Relaxed surfaces of AcInMg2 (Fm-3m)

Miller indices refer to the conventional cell with roughly a = 7.6 Å. A slab's termination, or an adsorbate's site, needn't be the most stable one. Unless it was free, the lattice is the bulk crystal's, which may come from another functional.

A (110) slab (12 Ac, 12 In and 24 Mg atoms), relaxed in PBEsol with the first 16 atoms held:
48
Lattice="9.2189 0 0 3.073 8.6916 0 0 0 29.1063" pbc="T T F"
Ac 0 0 13.223
Mg 6.146 1.086 13.223
In 3.073 2.173 13.223
Mg 9.219 3.259 13.223
Ac 6.146 4.346 13.223
Mg 3.073 5.432 13.223
In 9.219 6.519 13.223
Mg 6.146 7.605 13.223
Ac 4.609 0 15.884
Mg 1.536 1.086 15.884
In 7.682 2.173 15.884
Mg 4.609 3.259 15.884
Ac 1.536 4.346 15.884
Mg 7.682 5.432 15.884
In 4.609 6.519 15.884
Mg 10.755 7.605 15.884
Mg 2.276 4.865 7.059
Mg 6.943 8.172 7.059
Ac 5.719 4.958 7.751
Ac 3.5 8.079 7.751
Mg 6.436 1.295 7.987
Mg 8.929 3.051 7.987
In 3.073 2.173 8.134
In 9.219 6.519 8.139
Mg 1.347 1.138 10.468
Mg 4.799 3.208 10.468
Ac 1.689 4.448 10.48
Mg 7.674 5.243 10.472
Mg 10.764 7.794 10.472
Ac 7.53 8.589 10.48
In 7.682 2.173 10.736
In 4.609 6.519 10.659
In 3.073 2.173 18.371
In 9.219 6.519 18.447
Mg 5.956 1.138 18.638
Mg 9.409 3.208 18.638
Ac 6.298 4.448 18.627
Mg 3.065 5.243 18.634
Mg 6.154 7.794 18.634
Ac 12.14 8.589 18.627
In 7.682 2.173 20.972
In 4.609 6.519 20.968
Mg 1.827 1.295 21.119
Mg 4.319 3.051 21.119
Ac 10.329 4.958 21.355
Ac 8.109 8.079 21.355
Mg 6.886 4.865 22.047
Mg 11.552 8.172 22.047

A (100) slab (8 Ac, 8 In and 16 Mg atoms), relaxed in PBEsol with the first 12 atoms held:
32
Lattice="5.3225 0 0 0 10.645 0 0 0 30.8543" pbc="T T F"
In 0 0 13.545
Ac 2.661 2.661 13.545
In 0 5.323 13.545
Ac 2.661 7.984 13.545
Mg 2.661 0 15.427
Mg 0 2.661 15.427
Mg 2.661 5.323 15.427
Mg 0 7.984 15.427
Ac 0 0 17.309
In 2.661 2.661 17.309
Ac 0 5.323 17.309
In 2.661 7.984 17.309
Mg 2.661 6.116 7.766
Ac 0 3.869 8.225
Mg 0 7.374 8.285
In 2.661 2.372 9.909
In 2.661 8.251 10.002
Ac 0 10.627 9.951
Mg 2.661 5.256 10.89
Mg 0 7.045 11.197
Mg 0 3.179 11.467
Mg 2.661 0.012 11.819
Mg 0 7.972 19.035
Mg 2.661 4.805 19.387
Mg 2.661 0.939 19.657
Mg 0 2.727 19.964
In 0 5.611 20.945
Ac 2.661 8.002 20.903
In 0 10.378 20.853
Mg 2.661 0.609 22.57
Ac 2.661 4.115 22.629
Mg 0 1.868 23.088

A (311) slab (14 Ac, 14 In and 28 Mg atoms), relaxed in PBEsol with the first 26 atoms held:
56
Lattice="5.3225 0 0 0 17.6528 0 0 0 31.6867" pbc="T T F"
Ac 2.661 0.802 12.439
Ac 0 9.629 12.439
Mg 0 6.419 13.006
Mg 2.661 15.246 13.006
In 0 3.21 13.574
In 2.661 12.036 13.574
Mg 0 0 14.141
Mg 2.661 8.826 14.141
Ac 2.661 5.617 14.709
Ac 0 14.443 14.709
Mg 2.661 2.407 15.276
Mg 0 11.234 15.276
In 0 8.024 15.843
In 2.661 16.85 15.843
Mg 0 4.814 16.411
Mg 2.661 13.641 16.411
Ac 0 1.605 16.978
Ac 2.661 10.431 16.978
Mg 2.661 7.222 17.545
Mg 0 16.048 17.545
In 2.661 4.012 18.113
In 0 12.838 18.113
Mg 2.661 0.802 18.68
Mg 0 9.629 18.68
Ac 0 6.419 19.248
Ac 2.661 15.246 19.248
Ac 0 0.538 8.093
Mg 2.661 6.966 8.504
Mg 0 14.757 8.549
Mg 0 8.433 8.959
In 2.661 2.388 9.25
In 0 11.435 9.4
Mg 2.661 16.652 9.502
Ac 0 5.061 9.814
Mg 2.661 9.904 9.926
Ac 2.661 13.373 10.208
Mg 0 1.95 10.948
In 0 16.138 11.355
In 2.661 7.225 11.528
Mg 2.661 4.107 11.771
Mg 0 12.897 11.998
Mg 0 3.151 19.689
Mg 2.661 11.941 19.915
In 2.661 8.823 20.159
In 0 17.563 20.331
Mg 0 14.098 20.739
Ac 2.661 2.675 21.479
Mg 2.661 6.144 21.761
Ac 0 10.987 21.873
Mg 2.661 17.049 22.185
In 0 4.613 22.287
In 2.661 13.66 22.437
Mg 0 7.615 22.728
Mg 0 1.291 23.138
Mg 2.661 9.082 23.182
Ac 0 15.51 23.594

A (331) slab (14 Ac, 14 In and 28 Mg atoms), relaxed in PBEsol with the first 20 atoms held:
56
Lattice="10.645 0 0 2.6613 11.6001 0 0 0 27.4562" pbc="T T F"
Mg 2.661 6.716 11.785
Mg 7.984 6.716 11.785
In 5.323 4.884 12.217
In 10.645 4.884 12.217
Mg 2.661 3.053 12.649
Mg 7.984 3.053 12.649
Ac 5.323 1.221 13.081
Ac 10.645 1.221 13.081
Mg 5.323 10.99 13.512
Mg 10.645 10.99 13.512
In 2.661 9.158 13.944
In 7.984 9.158 13.944
Mg 5.323 7.326 14.376
Mg 10.645 7.326 14.376
Ac 2.661 5.495 14.807
Ac 7.984 5.495 14.807
Mg 5.323 3.663 15.239
Mg 10.645 3.663 15.239
In 2.661 1.832 15.671
In 7.984 1.832 15.671
Mg 10.915 8.355 7.655
Ac 9.1 11.128 7.765
Mg 5.404 6.83 8.158
Ac 12.946 11.234 8.157
Mg 5.759 10.277 8.366
In 8.094 7.941 8.925
In 2.768 7.938 9.066
Mg 10.537 5.739 9.284
Ac 7.357 4.221 9.519
Ac 3.155 4.431 9.491
Mg 5.042 1.728 9.765
Mg 10.602 2.699 9.959
In 8.047 0.624 10.601
In 2.367 0.67 10.571
Mg 7.897 10.44 10.848
Ac 10.63 8.604 11.209
Mg 2.743 10.287 11.177
Ac 5.359 8.426 11.274
Mg 13.251 11.498 16.048
Mg 5.382 0.365 16.14
Ac 10.335 9.716 16.636
Ac 5.587 9.788 16.606
Mg 2.644 8.115 16.795
In 5.315 6.051 17.237
In 10.554 6.051 17.218
Mg 7.881 4.01 17.939
Mg 7.936 7.542 17.922
Ac 11.154 2.439 18.29
Ac 4.552 2.552 18.458
Mg 2.578 5.416 18.568
Mg 7.857 0.909 18.738
In 2.473 10.539 18.808
In 7.992 10.662 18.849
Mg 4.23 8.028 19.36
Mg 11.654 7.962 19.375
Mg 5.199 11.447 19.613
